Relaxed surfaces of Cs2Cu2SnSe2S2 (C2/m)

Miller indices refer to the conventional cell with roughly a = 13.1 Å, b = 14.3 Å, c = 5.7 Å, beta = 115.7°. A slab's termination, or an adsorbate's site, needn't be the most stable one. Unless it was free, the lattice is the bulk crystal's, which may come from another functional.

A (021) slab (12 Cs, 12 Cu, 12 S, 12 Se and 6 Sn atoms), relaxed in r2SCAN+rVV10:
54
Lattice="9.7028 0 0 -4.2134 11.8567 0 0 0 29.4774" pbc="T T F"
Se -0.871 11.45 8.29
Cs 0.632 1.862 8.793
S 3.88 3.397 9.074
Cu 4.003 1.359 9.817
Se 7.8 4.604 9.829
Cs 1.552 5.819 10.136
S 4.993 7.161 10.087
Cu -2.418 7.011 10.252
Sn 5.337 4.75 10.431
Sn -1.483 10.578 10.54
Cs 2.455 9.646 10.697
S -0.779 8.281 10.929
Se 5.796 10.856 11.299
S 4.265 0.21 11.836
Cu 5.763 8.414 11.753
Cs 7.511 1.563 11.994
Cu 3.496 2.306 12.078
Se 1.222 3.003 12.352
Se 5.029 4.025 12.885
Cs -1.229 5.516 13.27
S 2.052 6.812 13.531
Cu 2.812 4.659 13.694
Cu 5.614 10.604 13.727
Se 6.054 8.038 14.088
Cs -0.329 9.412 14.209
S 3.185 10.59 14.216
Sn 3.601 8.255 14.708
Sn 0.944 2.254 14.769
Cs 4.874 1.097 15.268
S -2.853 11.775 15.261
Se 8.193 2.47 15.389
Cu 1.733 5.85 15.783
Cu 4.42 11.762 15.751
S 2.493 3.696 15.947
Cs 5.774 4.993 16.207
Se -0.484 6.483 16.592
Se 3.323 7.506 17.126
Cu 1.049 8.202 17.399
Cs -2.966 8.946 17.484
S 0.28 10.299 17.642
Cu 8.485 2.094 17.724
Se 4.238 11.509 18.179
S 5.324 2.227 18.548
Cs 2.089 0.863 18.78
Sn 1.814 11.787 18.938
Sn -0.792 5.758 19.046
Cu 6.963 3.498 19.225
Cs 2.993 4.69 19.341
S -0.448 3.348 19.39
Se 6.447 5.905 19.648
Cu 0.542 9.149 19.661
S 0.665 7.111 20.404
Cs 3.913 8.647 20.684
Se 1.202 10.916 21.188

A (100) slab (8 Cs, 8 Cu, 8 S, 8 Se and 4 Sn atoms), relaxed in r2SCAN+rVV10:
36
Lattice="5.7209 0 0 0 14.2593 0 0 0 27.626" pbc="T T F"
Cs 4.332 0 9.079
Se 4.102 4.992 9.244
Cs 1.269 7.13 9.155
Se 4.102 9.267 9.244
S 1.514 1.977 9.439
Cu 0.005 3.461 9.376
Cu 0.005 10.798 9.376
S 1.514 12.282 9.439
Sn 2.789 3.49 10.839
Sn 2.789 10.769 10.839
Cs 1.168 0 12.346
S 4.057 2.158 12.416
Se 1.432 4.944 12.417
Cs 4.328 7.13 12.366
Se 1.432 9.315 12.417
S 4.057 12.101 12.416
Cu 5.489 3.534 13.52
Cu 5.489 10.725 13.52
Cu 2.926 3.595 14.106
Cu 2.926 10.664 14.106
Se 1.262 2.185 15.209
S 4.358 4.972 15.21
S 4.358 9.288 15.21
Se 1.262 12.074 15.209
Cs 4.088 0 15.26
Cs 1.526 7.13 15.28
Sn 5.626 3.64 16.787
Sn 5.626 10.62 16.787
Cu 2.689 3.669 18.25
S 1.18 5.153 18.187
S 1.18 9.107 18.187
Cu 2.689 10.59 18.25
Se 4.313 2.138 18.382
Se 4.313 12.122 18.382
Cs 1.425 0 18.472
Cs 4.083 7.13 18.547

A (110) slab (8 Cs, 8 Cu, 8 S, 8 Se and 4 Sn atoms), relaxed in r2SCAN+rVV10:
36
Lattice="5.7209 0 0 -2.805 9.2543 0 0 0 34.1854" pbc="T T F"
Se 4.182 4.43 8.064
Cs 4.419 0.946 9.03
Cu 0.067 5.546 9.153
Sn 2.844 4.573 10.193
S 1.561 6.661 10.177
Se 1.505 2.415 10.574
Cs -1.31 8.194 11.575
Cu -0.158 2.854 12.315
S 4.066 4.562 12.322
S 4.378 0.617 12.678
Cu 2.98 2.415 12.68
Cs 1.222 6.274 13.686
Se 1.297 2.764 14.451
Sn -0.112 0.678 14.768
S -1.67 7.87 15.122
Cs 4.115 4.412 15.924
Cu -0.229 8.212 16.846
Se 4.22 0.772 16.89
Se 1.279 6.153 17.295
Cu 2.923 7.967 17.339
Cs 1.384 2.513 18.261
S -1.357 8.309 19.064
Sn -0.11 6.247 19.417
Se 4.202 4.161 19.734
Cs 4.277 0.651 20.499
Cu 2.519 4.51 21.505
S 1.122 6.308 21.507
S 1.433 2.363 21.864
Cu -0.064 4.071 21.87
Cs -1.717 7.985 22.61
Se 3.994 4.51 23.611
S 3.938 0.264 24.009
Sn 2.655 2.352 23.992
Cu -0.289 1.379 25.032
Cs 1.08 5.979 25.155
Se 1.317 2.495 26.121

A (20-1) slab (8 Cs, 8 Cu, 8 S, 8 Se and 4 Sn atoms), relaxed in r2SCAN+rVV10 with the first 16 atoms held:
36
Lattice="9.7028 0 0 -0.7749 9.6718 0 0 0 25.5298" pbc="T T F"
Se 5.73 2.968 10.748
Se 2.501 5.948 10.748
Cs 8.605 9.322 11
Cu 5.619 0.733 11.742
Cu 0.281 5.66 11.742
S 3.169 0.293 12.012
S 0.039 3.182 12.012
Cs 5.947 6.443 12.211
Cs 3.312 3.588 13.319
S 6.866 0.066 13.518
S -0.483 6.849 13.518
Cu 8.978 4.371 13.788
Cu 3.64 9.298 13.788
Cs 0.654 0.709 14.53
Se 6.758 4.083 14.782
Se 3.53 7.063 14.782
Cs 5.069 5.492 7.94
S 8.558 1.964 8.459
S 1.274 8.687 8.459
Cs 2.24 2.427 9.228
Cu 6.658 1.172 9.415
Cu 0.637 6.731 9.415
Se 8.194 5.974 9.454
Se 5.3 8.645 9.454
Sn 8.169 3.544 10.195
Sn 2.88 8.426 10.195
Sn 6.38 1.605 15.335
Sn 1.091 6.487 15.335
Se 3.959 1.386 16.075
Cu 8.623 3.3 16.114
Se 1.066 4.057 16.075
Cu 2.601 8.859 16.114
Cs 7.019 7.604 16.302
S 7.986 1.344 17.071
S 0.702 8.067 17.071
Cs 4.19 4.539 17.59

A (010) slab (8 Cs, 8 Cu, 8 S, 8 Se and 4 Sn atoms), relaxed in r2SCAN+rVV10 with the first 12 atoms held:
36
Lattice="5.7209 0 0 0.1109 11.8001 0 0 0 30.6393" pbc="T T F"
Se 1.528 4.326 13.123
Se 4.304 7.474 13.123
S 4.475 1.567 13.19
S 1.357 10.233 13.19
Cs 1.597 1.428 15.32
Cs 4.419 4.404 15.32
Cs 1.412 7.396 15.32
Cs 4.235 10.372 15.32
S 4.475 1.567 17.449
S 1.357 10.233 17.449
Se 1.528 4.326 17.516
Se 4.304 7.474 17.516
Cs 1.679 10.262 8.53
Cs 1.171 4.489 8.635
Se 1.399 1.488 10.34
S 1.692 7.411 10.303
S 4.112 4.201 10.355
Se 4.486 10.103 10.404
Sn 2.974 5.88 11.683
Cu 0.273 8.503 11.678
Cu 2.971 2.597 11.823
Cu 5.583 3.168 11.791
Sn 5.793 11.785 11.792
Cu 2.794 9.092 11.889
Sn 0.039 0.015 18.847
Cu 3.038 2.708 18.75
Cu 0.249 8.632 18.848
Cu 2.861 9.203 18.816
Cu 5.558 3.297 18.961
Sn 2.858 5.92 18.956
Se 1.346 1.697 20.235
S 4.14 4.389 20.336
S 1.72 7.599 20.284
Se 4.433 10.312 20.299
Cs 4.661 7.311 22.005
Cs 4.152 1.538 22.109

A (110) slab (8 Cs, 8 Cu, 8 S, 8 Se and 4 Sn atoms), relaxed in r2SCAN+rVV10:
36
Lattice="5.7209 0 0 -2.805 9.2543 0 0 0 34.2618" pbc="T T F"
S -1.271 8.022 8.113
Cu 2.91 9.148 9.031
Cs 3.956 4.796 9.052
Se 4.142 1.144 10.032
Sn -0.032 8.231 10.153
S 1.181 6.156 10.619
Cs 1.279 2.72 11.547
Cu 2.682 6.528 12.285
Se -1.364 8.299 12.352
Se 4.177 4.462 12.757
Cu 0.14 6.27 12.82
Cs 4.312 0.749 13.75
S 1.546 6.584 14.574
Sn 2.802 4.536 14.892
Se 1.42 2.422 15.202
Cs -1.32 8.131 16.017
Cu -0.236 2.822 16.958
S 4.053 4.584 16.971
S 4.362 0.61 17.291
Cu 2.93 2.372 17.303
Cs 1.209 6.317 18.245
Se 1.274 2.772 19.06
Sn -0.108 0.658 19.37
S -1.657 7.864 19.688
Cs 4.103 4.444 20.512
Cu -0.251 8.178 21.442
Se 4.238 0.731 21.505
Se 1.253 6.149 21.91
Cu 2.928 7.92 21.977
Cs 1.415 2.474 22.715
S -1.292 8.292 23.643
Sn -0.079 6.217 24.109
Se 4.273 4.05 24.23
Cs 4.459 0.398 25.21
Cu 2.7 5.3 25.231
S 1.16 6.426 26.149

A (001) slab (8 Cs, 8 Cu, 8 S, 8 Se and 4 Sn atoms), relaxed in r2SCAN+rVV10 with the first 16 atoms held:
36
Lattice="9.6701 0 0 -0.8431 9.6333 0 0 0 25.658" pbc="T T F"
S 7.301 4.816 10.698
S 4.161 7.693 10.698
Cs 1.349 1.472 10.961
Cu 5.086 0.175 11.519
Cu -0.269 5.082 11.519
Se 7.493 0.876 12.175
Se 0.219 7.541 12.175
Cs 4.006 4.372 12.301
Cs 6.481 7.073 13.357
Se 3.837 0.935 13.483
Se 0.597 3.904 13.483
Cu 6.243 1.636 14.139
Cu 1.086 6.362 14.139
Cs 0.311 0.339 14.697
S 6.325 3.751 14.96
S 3.185 6.628 14.96
Cs 4.58 4.998 8.066
Se 8.474 2.137 8.237
Se 1.39 8.628 8.237
Cu 9.244 4.079 9.319
Cs 7.531 8.218 9.35
Cu 3.258 9.564 9.319
S 4.628 2.008 9.748
S 1.596 4.786 9.748
Sn 6.981 2.432 10.234
Sn 1.814 7.166 10.234
Sn 8.673 4.278 15.424
Sn 3.506 9.013 15.424
S 8.89 6.659 15.91
S 5.858 9.437 15.91
Cu 7.229 1.88 16.339
Cs 2.956 3.226 16.308
Cu 1.243 7.365 16.339
Se 9.096 2.817 17.421
Se 2.013 9.307 17.421
Cs 5.907 6.446 17.592

A (33-1) slab (16 Cs, 16 Cu, 16 S, 16 Se and 8 Sn atoms), relaxed in r2SCAN+rVV10 with the first 34 atoms held:
72
Lattice="9.6701 0 0 -3.8485 16.0592 0 0 0 27.774" pbc="T T F"
Sn 3.49 2.635 11.522
Cu 2.745 6.607 11.748
S 5.821 2.938 12.133
Se 2.801 15.173 12.138
Cs 8.14 5.666 12.229
S 4.845 7.33 12.219
Cs 9.138 1.688 12.279
Se 3.916 11.13 12.303
Se 1.879 4.403 12.372
Cs -2.345 9.867 12.445
Cs 6.327 13.846 12.395
Se 2.994 0.361 12.537
S 0.95 8.204 12.455
S -0.026 12.596 12.542
Cu 3.049 8.926 12.927
Sn 2.305 12.899 13.152
Cu 5.4 0.81 13.385
Cu 5.903 3.177 14.389
Sn 5.149 7.148 14.622
Cu 4.405 11.121 14.847
Se 8.309 3.627 15.237
S 7.48 7.451 15.232
Cs 0.13 10.18 15.329
S 6.504 11.843 15.319
Cs 1.127 6.201 15.379
Se 5.576 15.644 15.402
Cs 2.165 2.3 15.495
Se 3.538 8.917 15.471
Cs -0.686 14.381 15.545
S 5.482 1.05 15.641
Se 4.653 4.874 15.636
S 2.61 12.717 15.555
Cu 4.709 13.44 16.026
Sn 7.813 1.353 16.252
Sn -1.853 14.24 7.937
Cs 6.448 1.122 9.024
Se 1.162 10.644 9.032
Cu 0.927 2.033 9.086
S 3.103 2.802 9.1
Cu -1.25 10.334 9.138
Cs 3.564 13.249 9.112
Cs 5.776 5.253 9.238
Se 2.305 6.54 9.218
S 0.356 14.464 9.157
Se -3.603 15.885 9.185
S -0.665 3.563 9.252
Cs 4.667 9.314 9.282
Cu 1.389 4.365 9.439
Se -2.698 12.104 9.421
S -1.662 8.108 9.461
Sn 0.676 8.344 10.038
Cu -0.142 12.431 10.169
Cu 0.351 14.679 11.383
Cu 7.103 5.368 16.391
Cu 7.596 7.616 17.605
Sn 6.779 11.703 17.736
S -0.554 11.939 18.313
Cu -3.605 15.682 18.335
Se 0.483 7.943 18.353
S 2.297 0.424 18.522
Cs 2.787 10.733 18.492
Cs 1.679 14.794 18.536
Se 1.387 4.162 18.589
S 7.098 5.583 18.617
Cu -0.966 9.713 18.636
Se 5.15 13.507 18.556
S 8.199 1.186 18.674
Cu 0.705 1.955 18.688
Cs 4.855 2.866 18.75
Cs 3.891 6.798 18.662
Se 6.293 9.403 18.742
Sn -0.362 5.807 19.837

A (33-1) slab (16 Cs, 16 Cu, 16 S, 16 Se and 8 Sn atoms), relaxed in r2SCAN+rVV10 with the first 34 atoms held:
72
Lattice="9.6701 0 0 -3.8485 16.0592 0 0 0 27.774" pbc="T T F"
Sn 3.49 2.635 11.522
Cu 2.745 6.607 11.748
S 5.821 2.938 12.133
Se 2.801 15.173 12.138
Cs 8.14 5.666 12.229
S 4.845 7.33 12.219
Cs 9.138 1.688 12.279
Se 3.916 11.13 12.303
Se 1.879 4.403 12.372
Cs -2.345 9.867 12.445
Cs 6.327 13.846 12.395
Se 2.994 0.361 12.537
S 0.95 8.204 12.455
S -0.026 12.596 12.542
Cu 3.049 8.926 12.927
Sn 2.305 12.899 13.152
Cu 5.4 0.81 13.385
Cu 5.903 3.177 14.389
Sn 5.149 7.148 14.622
Cu 4.405 11.121 14.847
Se 8.309 3.627 15.237
S 7.48 7.451 15.232
Cs 0.13 10.18 15.329
S 6.504 11.843 15.319
Cs 1.127 6.201 15.379
Se 5.576 15.644 15.402
Cs 2.165 2.3 15.495
Se 3.538 8.917 15.471
Cs -0.686 14.381 15.545
S 5.482 1.05 15.641
Se 4.653 4.874 15.636
S 2.61 12.717 15.555
Cu 4.709 13.44 16.026
Sn 7.813 1.353 16.252
Sn -1.849 14.277 8.016
Cs 6.466 1.155 9.016
Se 1.179 10.645 9.04
Cu 0.914 2.064 9.095
S 3.11 2.793 9.11
Cs 3.563 13.252 9.09
Cs 5.788 5.26 9.222
Se 2.336 6.548 9.216
Cu -1.239 10.354 9.163
S 0.376 14.481 9.174
Se -3.603 15.904 9.202
S -0.674 3.605 9.273
Cs 4.675 9.312 9.268
Se -2.707 12.104 9.397
Cu 1.388 4.391 9.463
S -1.64 8.123 9.468
Sn 0.7 8.346 10.029
Cu -0.143 12.447 10.186
Cu 0.389 14.71 11.399
Cu 7.065 5.337 16.375
Cu 7.597 7.599 17.588
Sn 6.754 11.7 17.745
S -0.575 11.924 18.306
Cu -3.604 15.655 18.311
Se 0.491 7.943 18.377
S 2.307 0.383 18.501
Cs 2.779 10.735 18.506
Se 1.387 4.143 18.572
S 7.078 5.566 18.6
Cu -0.976 9.693 18.611
Se 5.119 13.499 18.559
Cs 1.666 14.787 18.552
S 8.193 1.194 18.664
Cu 0.718 1.923 18.679
Cs 3.891 6.795 18.684
Se 6.276 9.402 18.734
Cs 4.837 2.832 18.758
Sn -0.367 5.77 19.758
